Relaxed structures from a DFT study of Ta(NH)F3 adsorbed on N-terminated ε-TaN(10-11)

They can include metastable forms and reference structures, such as a clean host or a free molecule. Learned potentials proposed many of the starting structures, and made any amorphous part.

A slab (F3HN49Ta49), relaxed in rev-vdW-DF2 with the first 56 atoms held:
102
Lattice="10.7408 0 0 0 10.4199 0 0 0 25" pbc="T T F"
N 3.712 1.023 6
N 9.083 3.628 6
N 3.712 6.233 6
N 9.083 8.838 6
Ta 5.541 0 6.553
Ta 0.17 2.605 6.553
Ta 5.541 5.21 6.553
Ta 0.17 7.815 6.553
Ta 2.224 0 6.961
N 7.594 0.559 6.961
Ta 7.594 2.605 6.961
N 2.224 3.164 6.961
Ta 2.224 5.21 6.961
N 7.594 5.769 6.961
Ta 7.594 7.815 6.961
N 2.224 8.374 6.961
Ta 9.648 0 7.369
Ta 4.277 2.605 7.369
Ta 9.648 5.21 7.369
Ta 4.277 7.815 7.369
N 0.735 1.023 7.922
N 6.106 3.628 7.922
N 0.735 6.233 7.922
N 6.106 8.838 7.922
N 5.292 1.023 8.447
N 10.662 3.628 8.447
N 5.292 6.233 8.447
N 10.662 8.838 8.447
Ta 7.12 0 9
Ta 1.75 2.605 9
Ta 7.12 5.21 9
Ta 1.75 7.815 9
Ta 3.803 0 9.408
N 9.174 0.559 9.408
Ta 9.174 2.605 9.408
N 3.803 3.164 9.408
Ta 3.803 5.21 9.408
N 9.174 5.769 9.408
Ta 9.174 7.815 9.408
N 3.803 8.374 9.408
Ta 0.486 0 9.816
Ta 5.857 2.605 9.816
Ta 0.486 5.21 9.816
Ta 5.857 7.815 9.816
N 2.315 1.023 10.369
N 7.685 3.628 10.369
N 2.315 6.233 10.369
N 7.685 8.838 10.369
N 6.872 1.023 10.894
N 1.501 3.628 10.894
N 6.872 6.233 10.894
N 1.501 8.838 10.894
Ta 8.7 0 11.447
Ta 3.33 2.605 11.447
Ta 8.7 5.21 11.447
Ta 3.33 7.815 11.447
N 0.008 0.546 11.845
N 5.382 3.177 11.843
Ta 0.029 7.788 11.849
Ta 0.012 2.59 11.853
Ta 5.392 5.212 11.864
N 0.016 5.75 11.866
N 5.389 8.373 11.852
Ta 5.396 10.415 11.856
Ta 7.435 2.599 12.279
Ta 2.075 5.218 12.277
Ta 7.448 7.815 12.265
Ta 2.063 10.41 12.26
N 3.894 1.018 12.785
N 9.265 3.616 12.816
N 3.9 6.232 12.809
N 9.289 8.824 12.787
N 8.431 0.989 13.35
N 8.409 6.207 13.336
N 3.057 8.828 13.33
N 3.02 3.606 13.369
Ta 4.888 2.612 13.868
Ta 10.36 5.198 13.941
Ta 4.979 7.844 13.922
Ta 10.356 10.409 13.918
Ta 1.461 2.557 14.233
Ta 6.887 -0.001 14.294
N 1.638 0.545 14.333
N 6.955 3.18 14.298
N 1.647 5.804 14.33
Ta 1.514 7.815 14.272
N 7.034 8.417 14.317
Ta 6.922 5.261 14.36
Ta 3.726 0.038 14.591
Ta 9.105 7.844 14.599
Ta 9.086 2.552 14.693
Ta 3.724 5.251 14.677
N 0.026 3.557 15.138
N 5.378 6.27 15.124
N 0.015 8.776 15.158
N 5.38 1.04 15.291
N 4.529 3.581 15.796
H 3.765 3.054 16.249
Ta 6.381 2.569 16.272
F 6.9 4.545 16.495
F 8.471 2.617 16.675
F 6.118 1.84 17.995

A slab (F3HN49Ta49), relaxed in rev-vdW-DF2 with the first 56 atoms held:
102
Lattice="10.7408 0 0 0 10.4199 0 0 0 25" pbc="T T F"
N 3.712 1.023 6
N 9.083 3.628 6
N 3.712 6.233 6
N 9.083 8.838 6
Ta 5.541 0 6.553
Ta 0.17 2.605 6.553
Ta 5.541 5.21 6.553
Ta 0.17 7.815 6.553
Ta 2.224 0 6.961
N 7.594 0.559 6.961
Ta 7.594 2.605 6.961
N 2.224 3.164 6.961
Ta 2.224 5.21 6.961
N 7.594 5.769 6.961
Ta 7.594 7.815 6.961
N 2.224 8.374 6.961
Ta 9.648 0 7.369
Ta 4.277 2.605 7.369
Ta 9.648 5.21 7.369
Ta 4.277 7.815 7.369
N 0.735 1.023 7.922
N 6.106 3.628 7.922
N 0.735 6.233 7.922
N 6.106 8.838 7.922
N 5.292 1.023 8.447
N 10.662 3.628 8.447
N 5.292 6.233 8.447
N 10.662 8.838 8.447
Ta 7.12 0 9
Ta 1.75 2.605 9
Ta 7.12 5.21 9
Ta 1.75 7.815 9
Ta 3.803 0 9.408
N 9.174 0.559 9.408
Ta 9.174 2.605 9.408
N 3.803 3.164 9.408
Ta 3.803 5.21 9.408
N 9.174 5.769 9.408
Ta 9.174 7.815 9.408
N 3.803 8.374 9.408
Ta 0.486 0 9.816
Ta 5.857 2.605 9.816
Ta 0.486 5.21 9.816
Ta 5.857 7.815 9.816
N 2.315 1.023 10.369
N 7.685 3.628 10.369
N 2.315 6.233 10.369
N 7.685 8.838 10.369
N 6.872 1.023 10.894
N 1.501 3.628 10.894
N 6.872 6.233 10.894
N 1.501 8.838 10.894
Ta 8.7 0 11.447
Ta 3.33 2.605 11.447
Ta 8.7 5.21 11.447
Ta 3.33 7.815 11.447
N 0.01 5.753 11.843
N 0.016 0.544 11.864
Ta 0.028 2.58 11.85
N 5.383 3.163 11.854
Ta 5.402 5.199 11.863
Ta 0.014 7.801 11.857
N 5.38 8.372 11.855
Ta 5.397 10.413 11.866
Ta 2.065 0.004 12.268
Ta 7.436 2.604 12.267
Ta 2.066 5.203 12.259
Ta 7.433 7.812 12.281
N 3.899 1.027 12.797
N 9.28 3.607 12.782
N 3.911 6.239 12.791
N 9.266 8.843 12.791
N 8.402 0.998 13.333
N 3.053 3.623 13.329
N 8.437 6.183 13.329
N 3.031 8.823 13.395
Ta 4.96 2.626 13.93
Ta 10.359 5.184 13.907
Ta 4.903 7.833 13.875
Ta 10.344 10.408 13.933
Ta 1.471 7.761 14.242
N 1.617 0.59 14.32
Ta 1.524 2.609 14.275
N 7.014 3.174 14.328
N 1.639 5.754 14.322
N 6.98 8.387 14.341
Ta 6.915 0.042 14.353
Ta 6.966 5.164 14.37
Ta 3.675 0.111 14.631
Ta 9.097 2.63 14.594
Ta 3.723 5.247 14.581
Ta 9.116 7.755 14.647
N 5.376 1.025 15.147
N 0.012 3.578 15.159
N 0.008 8.75 15.156
N 5.357 6.261 15.319
F 4.283 8.877 15.811
N 8.097 6.42 16.09
Ta 6.512 7.562 16.295
F 6.848 9.514 16.619
H 8.577 5.857 16.796
F 5.99 7.348 18.106

A slab (F3HN49Ta49), relaxed in rev-vdW-DF2 with the first 56 atoms held:
102
Lattice="10.7408 0 0 0 10.4199 0 0 0 25" pbc="T T F"
N 3.712 1.023 6
N 9.083 3.628 6
N 3.712 6.233 6
N 9.083 8.838 6
Ta 5.541 0 6.553
Ta 0.17 2.605 6.553
Ta 5.541 5.21 6.553
Ta 0.17 7.815 6.553
Ta 2.224 0 6.961
N 7.594 0.559 6.961
Ta 7.594 2.605 6.961
N 2.224 3.164 6.961
Ta 2.224 5.21 6.961
N 7.594 5.769 6.961
Ta 7.594 7.815 6.961
N 2.224 8.374 6.961
Ta 9.648 0 7.369
Ta 4.277 2.605 7.369
Ta 9.648 5.21 7.369
Ta 4.277 7.815 7.369
N 0.735 1.023 7.922
N 6.106 3.628 7.922
N 0.735 6.233 7.922
N 6.106 8.838 7.922
N 5.292 1.023 8.447
N 10.662 3.628 8.447
N 5.292 6.233 8.447
N 10.662 8.838 8.447
Ta 7.12 0 9
Ta 1.75 2.605 9
Ta 7.12 5.21 9
Ta 1.75 7.815 9
Ta 3.803 0 9.408
N 9.174 0.559 9.408
Ta 9.174 2.605 9.408
N 3.803 3.164 9.408
Ta 3.803 5.21 9.408
N 9.174 5.769 9.408
Ta 9.174 7.815 9.408
N 3.803 8.374 9.408
Ta 0.486 0 9.816
Ta 5.857 2.605 9.816
Ta 0.486 5.21 9.816
Ta 5.857 7.815 9.816
N 2.315 1.023 10.369
N 7.685 3.628 10.369
N 2.315 6.233 10.369
N 7.685 8.838 10.369
N 6.872 1.023 10.894
N 1.501 3.628 10.894
N 6.872 6.233 10.894
N 1.501 8.838 10.894
Ta 8.7 0 11.447
Ta 3.33 2.605 11.447
Ta 8.7 5.21 11.447
Ta 3.33 7.815 11.447
N 5.39 3.176 11.809
Ta 0.017 7.809 11.847
N 0.01 0.562 11.858
Ta 0.023 2.6 11.853
Ta 5.379 5.211 11.862
N 0.015 5.767 11.861
N 5.382 8.364 11.867
Ta 5.395 10.404 11.86
Ta 2.065 0 12.269
Ta 7.45 2.595 12.257
Ta 2.075 5.222 12.279
Ta 7.433 7.813 12.267
N 3.903 1.009 12.799
N 9.288 3.628 12.795
N 3.886 6.24 12.823
N 9.267 8.838 12.791
N 3.063 3.592 13.311
N 8.405 6.211 13.343
N 8.397 0.982 13.35
N 3.053 8.823 13.373
Ta 4.987 2.608 13.838
Ta 10.333 0.037 13.928
Ta 4.986 7.79 13.945
Ta 10.357 5.233 13.951
Ta 6.822 0.02 14.297
N 1.605 0.603 14.296
N 7.022 3.185 14.286
Ta 6.861 5.189 14.268
N 1.607 5.839 14.289
Ta 1.465 7.83 14.255
N 6.989 8.422 14.317
Ta 1.569 2.625 14.393
Ta 3.652 0.048 14.649
Ta 9.114 2.648 14.603
Ta 9.082 7.862 14.595
Ta 3.711 5.064 14.683
N 10.712 3.613 15.186
N 5.359 6.135 15.158
N 10.721 8.809 15.154
N 5.372 1.101 15.268
N 2.732 3.767 16.055
Ta 4.146 2.375 16.586
F 3.279 0.49 16.675
H 2.085 4.087 16.791
F 5.72 3.171 17.256
F 3.323 2.522 18.314

A slab (F3HN49Ta49), relaxed in rev-vdW-DF2 with the first 56 atoms held:
102
Lattice="10.7408 0 0 0 10.4199 0 0 0 25" pbc="T T F"
N 3.712 1.023 6
N 9.083 3.628 6
N 3.712 6.233 6
N 9.083 8.838 6
Ta 5.541 0 6.553
Ta 0.17 2.605 6.553
Ta 5.541 5.21 6.553
Ta 0.17 7.815 6.553
Ta 2.224 0 6.961
N 7.594 0.559 6.961
Ta 7.594 2.605 6.961
N 2.224 3.164 6.961
Ta 2.224 5.21 6.961
N 7.594 5.769 6.961
Ta 7.594 7.815 6.961
N 2.224 8.374 6.961
Ta 9.648 0 7.369
Ta 4.277 2.605 7.369
Ta 9.648 5.21 7.369
Ta 4.277 7.815 7.369
N 0.735 1.023 7.922
N 6.106 3.628 7.922
N 0.735 6.233 7.922
N 6.106 8.838 7.922
N 5.292 1.023 8.447
N 10.662 3.628 8.447
N 5.292 6.233 8.447
N 10.662 8.838 8.447
Ta 7.12 0 9
Ta 1.75 2.605 9
Ta 7.12 5.21 9
Ta 1.75 7.815 9
Ta 3.803 0 9.408
N 9.174 0.559 9.408
Ta 9.174 2.605 9.408
N 3.803 3.164 9.408
Ta 3.803 5.21 9.408
N 9.174 5.769 9.408
Ta 9.174 7.815 9.408
N 3.803 8.374 9.408
Ta 0.486 0 9.816
Ta 5.857 2.605 9.816
Ta 0.486 5.21 9.816
Ta 5.857 7.815 9.816
N 2.315 1.023 10.369
N 7.685 3.628 10.369
N 2.315 6.233 10.369
N 7.685 8.838 10.369
N 6.872 1.023 10.894
N 1.501 3.628 10.894
N 6.872 6.233 10.894
N 1.501 8.838 10.894
Ta 8.7 0 11.447
Ta 3.33 2.605 11.447
Ta 8.7 5.21 11.447
Ta 3.33 7.815 11.447
N 0.011 0.543 11.843
Ta 0.028 7.79 11.85
Ta 0.014 2.591 11.857
N 5.38 3.162 11.855
Ta 5.397 5.203 11.866
N 0.016 5.754 11.864
N 5.383 8.373 11.854
Ta 5.402 10.409 11.863
Ta 7.433 2.602 12.281
Ta 2.065 5.214 12.268
Ta 7.436 7.814 12.267
Ta 2.067 10.413 12.259
N 3.911 1.029 12.791
N 9.266 3.633 12.791
N 3.899 6.237 12.797
N 9.28 8.818 12.782
N 8.436 0.973 13.329
N 8.402 6.208 13.332
N 3.053 8.832 13.329
N 3.032 3.613 13.396
Ta 4.903 2.623 13.875
Ta 10.344 5.198 13.933
Ta 4.96 7.836 13.93
Ta 10.359 10.394 13.907
Ta 1.471 2.551 14.242
N 1.638 0.545 14.321
N 6.981 3.177 14.342
N 1.617 5.8 14.32
Ta 1.523 7.819 14.275
N 7.014 8.385 14.329
Ta 6.914 5.252 14.352
Ta 6.966 10.374 14.37
Ta 3.723 0.037 14.582
Ta 9.116 2.545 14.647
Ta 3.675 5.321 14.631
Ta 9.098 7.84 14.594
N 5.376 6.235 15.146
N 0.008 3.541 15.156
N 0.012 8.788 15.159
N 5.357 1.052 15.318
F 4.282 3.667 15.812
N 8.098 1.21 16.09
Ta 6.513 2.352 16.296
F 6.844 4.302 16.62
H 8.579 0.647 16.796
F 5.995 2.134 18.107
